Relaxed structures from a DFT study of interstitial Cu at the As core of the 90° Shockley partial in GaAs (F-43m)

They can include metastable forms and reference structures, such as a clean host or a free molecule. Learned potentials proposed many of the starting structures, and made any amorphous part.

The defect in the dipole's cell (As288CuGa288, charge -2, net moment 1 μB), relaxed in r2SCAN:
577
Lattice="19.6274 -19.6999 0.0151 21.968 19.6999 -0.0305 0 0 16.0337" pbc="T T T"
As 22.628 -13.537 0.008
Ga 18.002 -12.713 0.009
Ga 24.909 -12.672 0.004
As 10.977 -10.266 0.012
As 17.969 -10.253 0.009
As 24.883 -10.23 0.006
Ga 20.289 -9.436 0.011
As 20.319 -6.98 0.016
As 27.206 -6.98 0.011
Ga 22.635 -6.153 0.018
Ga 29.514 -6.183 0.026
Ga 8.598 -6.121 0.012
Ga 15.699 -6.146 0.004
As 8.506 -3.663 0.014
As 15.823 -3.689 0.003
As 22.743 -3.698 0.028
As 29.558 -3.737 0.03
Ga 3.821 -2.867 0.006
Ga 18.183 -2.875 0.014
Ga 25.061 -2.865 0.031
As 18.516 -0.431 0.016
As 25.326 -0.411 0.046
Ga 1.133 0.416 0.015
Ga 20.838 0.414 0.014
As 28.138 2.847 0.015
As 35.456 2.818 -0.008
As 21.137 2.863 0.013
As 14.356 3.001 -0.003
Ga 30.57 3.575 0.047
Ga 16.64 3.747 0.008
Ga 23.474 3.695 0.019
As 30.593 6.077 0.007
As 16.713 6.18 0.006
As 23.583 6.155 0.007
Ga 32.93 6.938 -0.016
Ga 19.006 6.987 0.001
Ga 25.915 6.97 0.011
As 12.134 9.426 -0.013
As 19.028 9.434 -0.006
As 25.949 9.433 -0.003
Ga 14.439 10.2 0.006
Ga 21.325 10.261 -0.01
Ga 28.277 10.251 0
As 14.421 12.631 0.025
As 21.289 12.715 -0.022
As 28.251 12.718 -0.015
Ga 23.59 13.541 -0.021
Ga 31.878 -3.015 0.127
As 3.47 -0.415 0.074
Ga 7.915 0.401 0.056
Ga 27.652 0.425 0.067
Ga 13.876 0.62 0.279
As 32.451 -0.631 0.588
Ga 11.636 0.614 1.309
As 34.726 -0.628 1.721
Ga 12.176 -6.055 1.942
As 12.237 -3.572 1.854
As 10.966 2.936 1.9
As 16.994 -16.82 2.001
Ga 19.293 -15.984 2.01
As 19.176 -13.532 2.01
As 26.049 -13.501 1.992
Ga 14.468 -12.751 2.008
Ga 21.481 -12.711 2.011
As 14.465 -10.268 2.005
As 21.445 -10.257 2.012
As 28.309 -10.249 1.996
Ga 30.617 -9.49 2.007
Ga 9.816 -9.398 2.021
Ga 16.799 -9.438 2.015
Ga 23.747 -9.423 2.014
As 30.607 -7.067 2.019
As 16.835 -6.97 2.024
As 23.775 -6.973 2.017
As 9.829 -6.904 2.011
Ga 19.172 -6.157 2.023
Ga 26.083 -6.154 2.015
As 5.034 -3.672 2.019
As 19.291 -3.698 2.035
As 26.177 -3.702 2.024
Ga 35.126 -3.04 1.968
Ga 21.627 -2.864 2.033
Ga 28.492 -2.903 2.042
Ga 14.678 -2.813 1.986
As 21.9 -0.412 2.047
As 28.763 -0.446 2.029
Ga 17.486 0.404 2.045
Ga 24.236 0.426 2.046
Ga 39.337 0.431 1.976
As 4.243 2.873 1.997
As 17.713 2.86 2.012
As 24.62 2.871 2.025
Ga 34.15 3.566 1.984
Ga 20.017 3.691 2.019
Ga 27.003 3.675 2.041
Ga 6.495 3.759 1.961
Ga 13.209 3.824 1.974
As 20.129 6.148 2.006
As 27.08 6.144 2.018
As 34.1 6.069 1.982
As 13.27 6.243 2.003
Ga 29.437 6.927 2.024
Ga 8.706 7.021 1.95
Ga 15.577 6.981 2.008
Ga 22.439 6.981 2.01
As 15.587 9.414 2.011
As 22.477 9.44 1.998
As 29.464 9.42 2.003
Ga 17.877 10.235 1.999
Ga 24.791 10.269 1.999
As 17.845 12.68 1.988
As 24.768 12.73 1.988
Ga 20.128 13.517 1.984
Ga 27.085 13.566 1.992
As 20.029 15.968 1.969
Ga 22.305 16.812 1.972
As 22.01 19.271 1.985
Ga 32.907 -6.321 2.066
As 32.885 -3.907 2.132
Ga 7.352 -2.792 2.06
As 15.197 -0.403 2.067
Ga 4.665 0.425 2.063
As 31.708 2.772 2.089
As 7.045 -0.337 2.203
Ga 31.084 0.38 2.322
As 11.747 -0.363 3.635
Ga 35.74 0.402 3.819
Ga 11.188 -2.753 3.914
As 38.125 -0.432 3.894
Ga 9.857 3.808 3.929
As 9.848 6.239 3.947
As 20.449 -16.823 4.013
Ga 22.738 -15.99 4.02
As 15.678 -13.548 4.007
As 22.625 -13.54 4.016
Ga 18 -12.721 4.012
Ga 24.915 -12.711 4.011
As 10.98 -10.269 4.018
As 17.973 -10.261 4.014
As 24.873 -10.265 4.015
Ga 27.169 -9.456 4.006
Ga 13.301 -9.395 4.001
Ga 20.293 -9.44 4.016
As 20.33 -6.983 4.019
As 27.168 -7.024 4.019
As 13.32 -6.905 3.983
Ga 29.472 -6.276 4.021
Ga 15.675 -6.114 4.026
Ga 22.646 -6.148 4.021
Ga 8.675 -6.007 4.022
As 29.486 -3.863 4.037
As 36.255 -3.776 3.996
As 22.764 -3.696 4.025
As 15.766 -3.648 4.04
As 8.702 -3.498 4.028
Ga 3.798 -2.88 4.013
Ga 18.147 -2.856 4.036
Ga 25.084 -2.862 4.032
As 3.469 -0.423 4.018
As 25.367 -0.415 4.032
Ga 1.158 0.423 3.997
As 35.421 2.845 3.967
As 14.279 2.87 3.962
As 21.142 2.868 4.025
As 7.574 3.001 3.992
Ga 16.578 3.675 4.008
Ga 23.479 3.703 4.026
Ga 37.753 3.691 3.964
As 16.685 6.127 4.008
As 23.592 6.166 4.014
Ga 32.935 6.934 3.996
Ga 12.139 7.024 4.007
Ga 18.984 6.954 4.009
Ga 25.924 6.991 4.015
As 12.133 9.449 4.011
As 19.018 9.406 3.999
As 25.97 9.46 4.002
Ga 14.446 10.192 4.023
Ga 21.315 10.244 4.002
Ga 28.303 10.295 3.999
As 14.433 12.615 4.042
As 21.284 12.699 3.989
As 28.31 12.781 3.991
Ga 16.698 13.477 3.995
Ga 23.582 13.528 3.99
As 23.473 15.982 3.979
Ga 18.867 16.813 3.957
Ga 31.745 -3.039 4.12
As 18.479 -0.411 4.103
Ga 14.043 0.395 4.053
Ga 20.816 0.418 4.07
Ga 27.718 0.357 4.076
As 28.147 2.816 4.054
Ga 30.566 3.587 4.102
As 30.595 6.083 4.052
Ga 8.078 0.613 4.291
As 31.327 -0.67 4.511
Ga 10.312 0.604 5.333
As 34.874 -0.481 5.867
Ga 39.275 0.414 5.918
As 10.94 2.928 5.91
As 16.965 -16.829 6.003
Ga 19.274 -15.999 6.014
As 19.165 -13.542 6.019
As 26.048 -13.497 6.029
Ga 14.504 -12.713 6.011
Ga 21.473 -12.72 6.021
As 21.437 -10.264 6.022
As 14.483 -10.242 6.002
As 28.314 -10.249 6.008
Ga 30.615 -9.465 6.031
Ga 9.816 -9.401 6.022
Ga 16.814 -9.429 6.016
Ga 23.739 -9.43 6.017
As 16.852 -6.969 6.014
As 23.766 -6.982 6.026
As 30.608 -7.039 6.038
As 9.827 -6.907 6.024
Ga 19.187 -6.156 6.022
Ga 26.073 -6.17 6.026
Ga 12.172 -6.058 6.007
As 5.01 -3.704 6.009
As 19.311 -3.702 6.022
As 26.156 -3.727 6.038
As 12.222 -3.57 6.007
Ga 21.65 -2.866 6.03
Ga 28.448 -2.905 6.019
Ga 35.098 -2.946 5.979
Ga 7.313 -2.814 6.012
As 28.937 -0.528 5.979
As 21.963 -0.419 6.042
Ga 24.291 0.424 6.041
As 4.24 2.879 6.013
As 17.687 2.859 6.023
As 24.617 2.875 6.03
Ga 13.23 3.718 5.977
Ga 20.006 3.684 6.022
Ga 26.983 3.689 6.031
Ga 34.22 3.667 6.009
Ga 6.502 3.763 6.021
As 20.122 6.144 6.017
As 34.153 6.137 5.995
As 13.256 6.167 5.996
As 27.074 6.156 6.021
Ga 15.561 6.946 6.012
Ga 8.712 7.014 5.968
Ga 22.435 6.973 6.016
Ga 29.42 6.965 6.029
As 15.586 9.382 6.017
As 22.472 9.432 6.007
As 29.456 9.445 6.01
Ga 17.876 10.215 6.002
Ga 24.787 10.256 6.006
As 17.852 12.66 5.988
As 24.758 12.714 5.995
Ga 20.127 13.525 5.988
Ga 27.073 13.542 5.99
As 20.024 15.983 5.968
Ga 22.303 16.824 5.978
As 22.002 19.284 5.959
Ga 32.912 -6.29 6.053
As 32.886 -3.867 6.085
Ga 14.63 -2.785 6.065
As 6.763 -0.403 6.095
Ga 4.487 0.417 6.054
Ga 17.293 0.416 6.093
As 31.902 2.788 6.096
As 14.904 -0.333 6.209
Ga 32.606 0.39 6.246
As 10.203 -0.388 7.639
Ga 35.968 0.381 7.841
Ga 10.814 -2.777 7.915
Ga 9.873 3.778 7.93
As 20.437 -16.826 8.021
Ga 22.726 -15.994 8.026
As 15.681 -13.538 8.019
As 22.628 -13.536 8.025
Ga 18.001 -12.714 8.025
Ga 24.909 -12.671 8.02
As 10.979 -10.264 8.029
As 17.97 -10.253 8.025
As 24.883 -10.229 8.023
Ga 13.31 -9.425 8.01
Ga 20.291 -9.435 8.028
Ga 27.186 -9.421 8.012
As 20.324 -6.978 8.032
As 27.207 -6.978 8.028
As 13.351 -6.95 7.989
Ga 29.513 -6.181 8.042
Ga 8.598 -6.121 8.03
Ga 15.699 -6.145 8.021
Ga 22.642 -6.15 8.033
As 36.252 -3.8 7.966
As 8.506 -3.663 8.033
As 15.823 -3.689 8.019
As 22.757 -3.695 8.04
As 29.558 -3.735 8.038
Ga 3.821 -2.867 8.024
Ga 18.183 -2.874 8.029
Ga 25.078 -2.859 8.038
As 18.513 -0.429 8.029
As 25.401 -0.417 8.032
As 38.264 -0.441 7.958
Ga 1.128 0.416 8.03
Ga 20.834 0.415 8.023
Ga 27.781 0.38 7.973
As 28.154 2.835 8.018
As 35.448 2.815 7.99
As 7.631 2.882 8.001
As 21.137 2.865 8.028
As 14.355 3.001 8.015
Ga 16.638 3.748 8.026
Ga 23.475 3.697 8.032
Ga 37.753 3.702 7.99
As 30.595 6.089 8.017
As 9.842 6.212 7.967
As 16.711 6.181 8.024
As 23.583 6.156 8.024
Ga 32.932 6.941 8
Ga 12.138 6.993 7.998
Ga 19.005 6.988 8.02
Ga 25.916 6.969 8.027
As 12.132 9.424 8.01
As 19.027 9.435 8.015
As 25.949 9.433 8.015
Ga 14.443 10.181 8.017
Ga 21.324 10.262 8.008
Ga 28.276 10.252 8.019
As 14.429 12.605 8.027
As 21.289 12.716 7.996
As 28.251 12.719 8.004
Ga 16.7 13.46 7.983
Ga 23.59 13.542 7.998
As 23.486 15.997 7.985
Ga 18.867 16.794 7.975
Ga 31.879 -3.03 8.135
As 3.467 -0.415 8.091
Ga 7.916 0.4 8.075
Ga 30.564 3.594 8.053
Ga 13.875 0.621 8.298
As 32.421 -0.633 8.494
Ga 11.636 0.614 9.329
As 34.733 -0.62 9.677
As 12.237 -3.573 9.871
As 10.966 2.936 9.918
As 16.986 -16.822 10.015
Ga 19.287 -15.987 10.026
As 19.174 -13.534 10.026
As 26.049 -13.5 10.009
Ga 14.464 -12.757 10.024
Ga 21.479 -12.711 10.028
As 14.464 -10.272 10.021
As 21.446 -10.257 10.029
As 28.307 -10.248 10.012
Ga 30.611 -9.483 10.028
Ga 9.817 -9.401 10.039
Ga 16.797 -9.44 10.031
Ga 23.748 -9.422 10.032
As 30.602 -7.058 10.04
As 16.835 -6.971 10.039
As 23.779 -6.972 10.035
As 9.829 -6.906 10.029
Ga 19.172 -6.158 10.037
Ga 26.087 -6.15 10.033
Ga 12.176 -6.056 9.959
As 5.033 -3.672 10.037
As 19.292 -3.699 10.047
As 26.185 -3.699 10.039
Ga 35.107 -3.037 9.971
Ga 21.63 -2.865 10.04
Ga 14.678 -2.813 10.002
As 21.909 -0.414 10.044
As 28.759 -0.441 10.049
Ga 24.25 0.421 10.019
Ga 39.309 0.426 9.978
As 4.242 2.873 10.014
As 17.713 2.861 10.029
As 24.624 2.866 10.033
Ga 34.136 3.548 9.991
Ga 20.017 3.692 10.034
Ga 27.009 3.661 10.042
Ga 6.494 3.76 9.979
Ga 13.209 3.824 9.992
As 20.129 6.148 10.024
As 27.084 6.134 10.03
As 34.099 6.058 9.994
As 13.27 6.242 10.022
Ga 29.439 6.923 10.041
Ga 8.705 7.022 9.968
Ga 15.578 6.982 10.028
Ga 22.439 6.981 10.026
As 15.586 9.415 10.032
As 22.476 9.441 10.016
As 29.465 9.417 10.021
Ga 17.874 10.24 10.018
Ga 24.791 10.268 10.016
As 17.839 12.686 10.006
As 24.767 12.73 10.006
Ga 20.123 13.521 10
Ga 27.085 13.566 10.011
As 20.02 15.972 9.982
Ga 22.297 16.814 9.986
As 21.991 19.272 9.993
Ga 32.915 -6.354 10.06
As 32.889 -3.957 10.117
Ga 28.5 -2.894 10.053
Ga 7.351 -2.792 10.078
As 15.197 -0.403 10.083
Ga 4.661 0.425 10.08
Ga 17.486 0.405 10.06
As 31.693 2.76 10.076
As 7.043 -0.337 10.221
Ga 31.067 0.356 10.256
As 11.749 -0.364 11.653
Ga 35.727 0.379 11.825
Ga 11.189 -2.753 11.931
As 38.127 -0.43 11.918
Ga 9.857 3.811 11.947
As 20.446 -16.823 12.029
Ga 22.736 -15.989 12.036
As 15.674 -13.556 12.023
As 22.627 -13.537 12.032
Ga 17.995 -12.726 12.028
Ga 24.918 -12.705 12.028
As 10.98 -10.276 12.035
As 17.97 -10.266 12.03
As 24.881 -10.256 12.032
Ga 13.301 -9.398 12.017
Ga 20.289 -9.443 12.032
Ga 27.178 -9.438 12.022
As 20.326 -6.987 12.035
As 27.188 -7.001 12.037
As 13.32 -6.907 11.999
Ga 22.64 -6.152 12.035
Ga 29.492 -6.216 12.043
Ga 15.675 -6.116 12.041
Ga 8.675 -6.008 12.039
As 36.24 -3.755 12.012
As 22.755 -3.7 12.037
As 8.702 -3.499 12.045
Ga 3.794 -2.879 12.029
Ga 18.149 -2.857 12.049
Ga 25.074 -2.87 12.041
As 32.408 -0.654 11.994
As 3.46 -0.422 12.032
As 25.324 -0.419 12.026
Ga 1.145 0.422 12.007
As 35.407 2.83 11.978
As 14.281 2.869 11.98
As 21.145 2.865 12.038
As 7.575 3.003 12.008
Ga 16.579 3.676 12.026
Ga 23.482 3.698 12.035
Ga 37.739 3.681 11.979
As 16.684 6.13 12.028
As 9.848 6.242 11.964
As 23.594 6.162 12.028
Ga 32.937 6.924 12.01
Ga 12.139 7.028 12.024
Ga 18.984 6.956 12.026
Ga 25.927 6.985 12.027
As 19.016 9.409 12.017
As 12.133 9.454 12.028
As 25.971 9.456 12.017
Ga 14.446 10.199 12.044
Ga 21.313 10.246 12.018
Ga 28.304 10.291 12.017
As 21.28 12.702 12.005
As 28.31 12.778 12.008
Ga 16.69 13.495 12.011
Ga 23.579 13.53 12.006
As 23.468 15.984 11.993
Ga 18.861 16.818 11.973
As 29.513 -3.785 12.071
As 15.767 -3.649 12.055
Ga 31.8 -3.004 12.096
As 18.485 -0.413 12.113
Ga 14.045 0.394 12.071
Ga 20.825 0.415 12.074
Ga 27.656 0.381 12.066
As 28.143 2.819 12.071
Ga 30.574 3.566 12.105
As 30.598 6.069 12.068
As 14.429 12.623 12.061
Ga 8.077 0.614 12.307
Ga 10.312 0.605 13.348
Cu 30.668 -0.487 13.425
Ga 39.276 0.413 13.94
As 10.94 2.929 13.927
As 16.959 -16.831 14.02
Ga 19.269 -16.002 14.03
As 19.162 -13.545 14.035
As 26.049 -13.494 14.046
Ga 14.504 -12.714 14.027
Ga 21.469 -12.725 14.038
As 21.43 -10.271 14.039
As 14.483 -10.243 14.019
As 28.316 -10.243 14.025
Ga 30.616 -9.454 14.044
Ga 9.817 -9.405 14.038
Ga 16.813 -9.43 14.032
Ga 23.731 -9.443 14.034
As 16.85 -6.97 14.03
As 23.747 -6.999 14.043
As 9.827 -6.91 14.04
Ga 19.184 -6.157 14.038
Ga 26.05 -6.2 14.044
Ga 12.172 -6.06 14.023
As 5.008 -3.703 14.024
As 19.307 -3.704 14.038
As 12.224 -3.572 14.023
Ga 21.645 -2.869 14.045
Ga 35.103 -2.925 14.015
Ga 7.312 -2.813 14.027
As 34.951 -0.45 13.968
As 4.239 2.88 14.028
As 17.689 2.857 14.039
As 24.613 2.875 14.047
Ga 13.231 3.719 13.993
Ga 20.009 3.681 14.037
Ga 26.977 3.689 14.049
Ga 34.232 3.661 14.028
Ga 6.501 3.765 14.037
As 20.124 6.141 14.032
As 34.155 6.133 14.015
As 13.257 6.168 14.011
As 27.074 6.155 14.038
Ga 8.713 7.019 13.984
Ga 15.56 6.953 14.031
Ga 22.437 6.97 14.031
Ga 29.423 6.954 14.046
As 15.583 9.391 14.04
As 22.473 9.43 14.022
As 29.458 9.437 14.027
Ga 17.874 10.221 14.018
Ga 24.788 10.254 14.02
As 17.846 12.667 14.003
As 24.757 12.713 14.009
Ga 20.123 13.527 14.005
Ga 27.072 13.542 14.006
As 20.02 15.984 13.984
Ga 22.299 16.824 13.994
As 22.003 19.285 13.979
As 30.613 -7.024 14.053
Ga 32.914 -6.267 14.077
As 26.103 -3.769 14.059
As 32.886 -3.84 14.103
Ga 28.381 -2.96 14.068
Ga 14.632 -2.786 14.081
As 28.553 -0.561 14.11
As 6.76 -0.402 14.11
As 21.953 -0.422 14.056
Ga 4.484 0.417 14.067
Ga 17.301 0.414 14.108
Ga 24.274 0.427 14.051
As 31.909 2.786 14.119
As 14.91 -0.334 14.226
Ga 32.671 0.407 14.357
As 10.202 -0.388 15.654
Ga 10.814 -2.777 15.93
Ga 9.873 3.78 15.946
As 20.437 -16.826 16.037
Ga 22.726 -15.994 16.042
As 15.683 -13.535 16.037
Ga 13.309 -9.426 16.027
Ga 27.187 -9.423 16.03
As 13.351 -6.951 16.006
As 36.258 -3.8 15.991
As 38.3 -0.442 15.999
Ga 36.016 0.39 15.952
As 7.631 2.883 16.016
Ga 37.759 3.706 16.011
As 9.843 6.214 15.982
Ga 12.139 6.995 16.012
Ga 16.701 13.462 16.005
As 23.487 15.996 16
Ga 18.875 16.792 15.999
